Relaxed surfaces of Ag2HgSnS4 (I-4)

Miller indices refer to the conventional cell with roughly a = 5.8 Å, c = 11.4 Å. A slab's termination, or an adsorbate's site, needn't be the most stable one. Unless it was free, the lattice is the bulk crystal's, which may come from another functional.

A (001) slab (6 Ag, 3 Hg, 12 S and 3 Sn atoms), relaxed in r2SCAN+rVV10 with the first 10 atoms held:
24
Lattice="5.8562 0 0 0 5.8562 0 0 0 31.4415" pbc="T T F"
Hg 0 0 12.88
Ag 2.928 2.928 12.88
S 4.435 1.533 14.349
S 1.421 4.323 14.349
Ag 2.928 0 15.721
Sn 0 2.928 15.721
S 1.395 1.507 17.092
S 4.461 4.349 17.092
Ag 0 0 18.561
Hg 2.928 2.928 18.561
Ag 0 0 8.518
S 4.095 1.556 8.675
S 1.761 4.3 8.675
Ag 0 2.928 9.863
Sn 2.928 0 10.07
S 1.508 1.433 11.481
S 4.348 4.423 11.481
S 4.413 1.415 20.123
S 1.443 4.442 20.123
Sn 2.928 0 21.383
Ag 0 2.928 21.587
S 1.763 1.52 22.992
S 4.093 4.336 22.992
Hg 0 0 23.172

A (211) slab (10 Ag, 5 Hg, 20 S and 5 Sn atoms), relaxed in r2SCAN+rVV10 with the first 15 atoms held:
40
Lattice="7.0296 0 0 -0.2884 10.8592 0 0 0 27.6676" pbc="T T F"
S 0.917 6.228 11.618
Sn 5.666 6.976 11.907
S -0.022 2.303 12.304
Hg 4.59 3.093 12.545
S 5.601 9.218 12.811
Ag 3.226 10.07 13.183
S 4.547 5.484 13.445
Ag 2.151 6.187 13.821
S 3.357 1.556 14.17
Sn 1.075 2.304 14.459
S 2.129 8.49 14.856
Hg 6.741 9.28 15.097
S 1.01 4.545 15.364
Ag 5.666 5.397 15.735
S 6.986 0.811 15.997
S 2.244 0.697 7.232
Hg 1.027 2.67 7.613
S 0.096 4.738 8.077
S 5.79 0.44 8.799
Ag 5.15 4.031 9.162
Ag 5.208 8.991 9.165
Sn 3.477 0.861 9.275
S 4.452 6.833 9.789
S 3.28 3.072 10.297
Ag 0.745 3.903 10.439
Hg 2.354 8.008 10.654
S 1.977 10.383 10.95
Ag 6.724 0.03 11.107
Ag 4.404 1.029 16.401
S 5.462 7.742 16.659
Sn 3.168 8.49 17.068
S 4.658 3.514 17.165
Hg 2.473 4.665 17.633
Ag 1.661 1.003 17.813
S 3.341 10.518 18.292
S 2.14 6.931 18.588
Ag 6.71 6.934 18.697
Sn 6.101 4.108 19
S 1.131 2.994 19.229
S 5.332 5.754 20.391
